Relaxed crystal structures

Cs2NaInP2 (Ibam), relaxed in HSEsol:
{"group": "Ibam", "cell": {"a": 6.776, "b": 16.143, "c": 6.655}, "sites": [["Cs", "8j", 0.2342, 0.1746, 0], ["Na", "4a", 0, 0, 0.25], ["In", "4b", 0.5, 0, 0.25], ["P", "8j", 0.2119, 0.4117, 0]]}

K2NaInP2 (Ibam), relaxed in HSEsol:
{"group": "Ibam", "cell": {"a": 6.587, "b": 14.787, "c": 6.58}, "sites": [["K", "8j", 0.2398, 0.1768, 0], ["Na", "4a", 0, 0, 0.25], ["In", "4b", 0.5, 0, 0.25], ["P", "8j", 0.2138, 0.4013, 0]]}

K2NaAlP2 (Ibam), relaxed in HSEsol:
{"group": "Ibam", "cell": {"a": 6.565, "b": 14.444, "c": 6.233}, "sites": [["K", "8j", 0.2409, 0.1761, 0], ["Na", "4a", 0, 0, 0.25], ["Al", "4b", 0.5, 0, 0.25], ["P", "8j", 0.1979, 0.4082, 0]]}

K2LiScP2 (Ibam), relaxed in HSEsol:
{"group": "Ibam", "cell": {"a": 6.386, "b": 14.429, "c": 6.462}, "sites": [["K", "8j", 0.2102, 0.179, 0], ["Li", "4a", 0, 0, 0.25], ["Sc", "4b", 0.5, 0, 0.25], ["P", "8j", 0.2338, 0.4099, 0]]}

NaLiBa2P2 (Ibam), relaxed in HSEsol:
{"group": "Ibam", "cell": {"a": 6.542, "b": 14.624, "c": 6.464}, "sites": [["Ba", "8j", 0.2415, 0.1645, 0], ["Li", "4a", 0, 0, 0.25], ["Na", "4b", 0.5, 0, 0.25], ["P", "8j", 0.2663, 0.3887, 0]]}

Cs2LiScP2 (Ibam), relaxed in HSEsol:
{"group": "Ibam", "cell": {"a": 6.513, "b": 16.035, "c": 6.554}, "sites": [["Cs", "8j", 0.2132, 0.1782, 0], ["Li", "4a", 0, 0, 0.25], ["Sc", "4b", 0.5, 0, 0.25], ["P", "8j", 0.231, 0.42, 0]]}

Na3AlP2 (Ibam), relaxed in HSEsol:
{"group": "Ibam", "cell": {"a": 6.721, "b": 13.13, "c": 5.987}, "sites": [["Na", "8j", 0.3122, 0.1913, 0], ["Na", "4a", 0, 0, 0.25], ["Al", "4b", 0.5, 0, 0.25], ["P", "8j", 0.1973, 0.3987, 0]]}

K2LiYP2 (Ibam), relaxed in HSEsol:
{"group": "Ibam", "cell": {"a": 6.648, "b": 14.41, "c": 6.809}, "sites": [["K", "8j", 0.1938, 0.1822, 0], ["Li", "4a", 0, 0, 0.25], ["Y", "4b", 0.5, 0, 0.25], ["P", "8j", 0.2455, 0.4081, 0]]}

K2LiLuP2 (Ibam), relaxed in HSEsol:
{"group": "Ibam", "cell": {"a": 6.54, "b": 14.505, "c": 6.648}, "sites": [["K", "8j", 0.201, 0.1812, 0], ["Li", "4a", 0, 0, 0.25], ["Lu", "4b", 0.5, 0, 0.25], ["P", "8j", 0.2414, 0.4078, 0]]}

Rb2LiScP2 (Ibam), relaxed in HSEsol:
{"group": "Ibam", "cell": {"a": 6.469, "b": 15.064, "c": 6.525}, "sites": [["Rb", "8j", 0.2124, 0.1787, 0], ["Li", "4a", 0, 0, 0.25], ["Sc", "4b", 0.5, 0, 0.25], ["P", "8j", 0.2318, 0.4145, 0]]}

Na2LiScP2 (Ibam), relaxed in HSEsol:
{"group": "Ibam", "cell": {"a": 6.163, "b": 13.137, "c": 6.293}, "sites": [["Na", "8j", 0.1917, 0.1835, 0], ["Li", "4a", 0, 0, 0.25], ["Sc", "4b", 0.5, 0, 0.25], ["P", "8j", 0.2412, 0.3994, 0]]}

K2CaMgP2 (Ibam), relaxed in HSEsol:
{"group": "Ibam", "cell": {"a": 6.722, "b": 14.727, "c": 6.655}, "sites": [["K", "8j", 0.2829, 0.1851, 0], ["Ca", "4a", 0, 0, 0.25], ["Mg", "4b", 0.5, 0, 0.25], ["P", "8j", 0.2294, 0.4072, 0]]}

K2LiScP2 (P-4m2), relaxed in HSEsol:
{"group": "P-4m2", "cell": {"a": 4.405, "c": 7.419}, "sites": [["K", "2g", 0, 0.5, 0.6395], ["Li", "1b", 0.5, 0.5, 0], ["Sc", "1a", 0, 0, 0], ["P", "2g", 0, 0.5, 0.1802]]}

K2LiScP2 (Pccm), relaxed in HSEsol:
{"group": "Pccm", "cell": {"a": 6.343, "b": 7.269, "c": 6.455}, "sites": [["K", "4q", 0.2333, 0.3578, 0], ["Li", "2e", 0, 0, 0.25], ["Sc", "2f", 0.5, 0, 0.25], ["P", "4q", 0.2645, 0.8199, 0]]}
